Relaxed point defects in SrPd2In5 (Immm)

Each is one defect in a periodic cell, named by the atoms that it adds and removes. Nearby atoms may have rearranged, and its site needn't be the most stable one. Unless it was free, the lattice is the bulk crystal's, which may come from another functional.

One Sr vacancy (In30Pd12Sr5), relaxed in r2SCAN:
47
Lattice="6.5668 3.9974 -5.3979 13.1336 0 0 26.2671 -7.9948 -10.7959" pbc="T T T"
Pd 39.401 -4.018 -13.403
Pd 30.593 -4 -13.339
Pd 35.075 -4 -13.339
In 32.834 -5.542 -12.451
In 28.418 -5.62 -12.403
In 37.25 -5.62 -12.403
In 28.45 -2.468 -12.424
In 32.834 -2.483 -12.428
In 37.218 -2.468 -12.424
In 26.267 -4.027 -10.783
In 30.641 -4.035 -10.743
In 35.027 -4.035 -10.743
In 24.113 -5.606 -9.169
In 28.421 -5.606 -9.169
In 32.834 -5.554 -9.122
In 24.079 -2.465 -9.132
In 28.455 -2.465 -9.132
In 19.7 -2.433 -9.137
Pd 26.267 -4.029 -8.162
Pd 21.887 -4.003 -8.131
Pd 30.647 -4.003 -8.131
Pd 15.32 0.005 -8.063
Pd 24.08 0.005 -8.063
Pd 19.7 0.032 -8.032
In 26.267 -1.564 -7.056
In 17.512 -1.532 -7.062
In 21.889 -1.532 -7.062
In 13.134 1.557 -7.072
In 17.546 1.608 -7.024
In 21.854 1.608 -7.024
In 10.94 0.038 -5.451
In 15.327 0.038 -5.451
Sr 15.328 -3.997 -5.398
Sr 19.7 -3.997 -5.398
Sr 24.073 -3.997 -5.398
In 19.7 0.03 -5.411
In 8.75 -1.529 -3.77
In 13.134 -1.514 -3.766
In 17.518 -1.529 -3.77
In 8.717 1.623 -3.79
In 17.55 1.623 -3.79
In 13.134 1.545 -3.743
Pd 10.893 0.003 -2.855
Pd 15.374 0.003 -2.855
Pd 6.567 0.02 -2.791
Sr 4.36 0 0
Sr 8.774 0 0

One Pd vacancy (In30Pd11Sr6), relaxed in r2SCAN:
47
Lattice="6.5668 3.9974 -5.3979 13.1336 0 0 26.2671 -7.9948 -10.7959" pbc="T T T"
Pd 30.688 -3.991 -13.404
Pd 39.358 -3.991 -13.404
In 28.456 -2.433 -12.495
In 28.456 -5.554 -12.446
In 32.812 -5.551 -12.383
In 37.234 -5.551 -12.383
In 32.807 -2.461 -12.352
In 37.238 -2.461 -12.352
In 35.023 -4.011 -11.062
Sr 35.023 -7.984 -10.787
In 26.345 -4.007 -10.771
In 30.567 -4.007 -10.771
Sr 21.889 -0.022 -10.771
Sr 26.287 0.005 -10.782
Sr 30.626 0.005 -10.782
In 24.09 -5.546 -9.17
In 32.822 -5.546 -9.17
In 19.673 -2.46 -9.153
In 24.106 -2.46 -9.153
In 28.456 -2.466 -9.111
In 28.456 -5.66 -8.983
Pd 21.889 -4.004 -8.337
Pd 26.283 -4.035 -8.138
Pd 30.629 -4.035 -8.138
Pd 15.323 0.004 -8.023
Pd 19.693 -0.012 -8.007
Pd 24.085 -0.012 -8.007
In 21.889 -1.59 -7.088
In 17.512 -1.566 -7.029
In 26.266 -1.566 -7.029
In 13.136 1.546 -7.034
In 17.509 1.546 -7.034
In 21.889 1.538 -7.031
In 10.918 -0.012 -5.383
In 15.323 -0.016 -5.395
In 19.727 -0.012 -5.383
Sr 10.948 3.982 -5.4
Sr 19.697 3.982 -5.4
In 8.756 -1.523 -3.741
In 13.122 -1.545 -3.736
In 17.523 -1.545 -3.736
In 13.135 1.559 -3.747
In 17.51 1.559 -3.747
In 8.756 1.654 -3.618
Pd 6.571 0.019 -2.754
Pd 10.94 0.019 -2.754
Pd 15.323 -0.009 -2.768

One In vacancy (In29Pd12Sr6), relaxed in r2SCAN:
47
Lattice="6.5668 3.9974 -5.3979 13.1336 0 0 26.2671 -7.9948 -10.7959" pbc="T T T"
Sr 32.817 -3.981 -16.162
Sr 37.229 -3.981 -16.162
Pd 30.649 -3.975 -13.417
Pd 39.397 -3.975 -13.417
Pd 35.023 -3.994 -13.332
In 28.456 -2.439 -12.48
In 28.456 -5.564 -12.428
In 32.893 -2.482 -12.404
In 37.152 -2.482 -12.404
In 32.925 -5.527 -12.35
In 37.12 -5.527 -12.35
In 26.279 -3.997 -10.796
In 30.634 -3.997 -10.796
In 24.019 -5.512 -9.188
In 32.893 -5.512 -9.188
In 19.792 -2.468 -9.242
In 23.987 -2.468 -9.242
In 28.456 -2.43 -9.163
In 28.456 -5.556 -9.112
Pd 21.889 -4.001 -8.259
Pd 26.263 -4.02 -8.175
Pd 30.649 -4.02 -8.175
Pd 15.323 0.005 -8.019
Pd 19.703 -0.017 -8.031
Pd 24.076 -0.017 -8.031
In 17.533 -1.559 -7.1
In 21.889 -1.573 -7.08
In 26.245 -1.559 -7.1
In 21.889 1.548 -7.039
In 13.132 1.554 -7.038
In 17.513 1.554 -7.038
Sr 15.323 -3.959 -5.429
Sr 19.683 -4.013 -5.43
Sr 24.096 -4.013 -5.43
In 10.939 0 -5.398
In 15.323 0 -5.398
In 19.706 0 -5.398
Sr 15.323 3.959 -5.367
In 13.132 -1.554 -3.757
In 17.513 -1.554 -3.757
In 8.756 -1.548 -3.757
In 8.756 1.573 -3.716
In 13.112 1.559 -3.696
In 17.533 1.559 -3.696
Pd 6.569 0.017 -2.765
Pd 10.942 0.017 -2.765
Pd 15.323 -0.005 -2.777
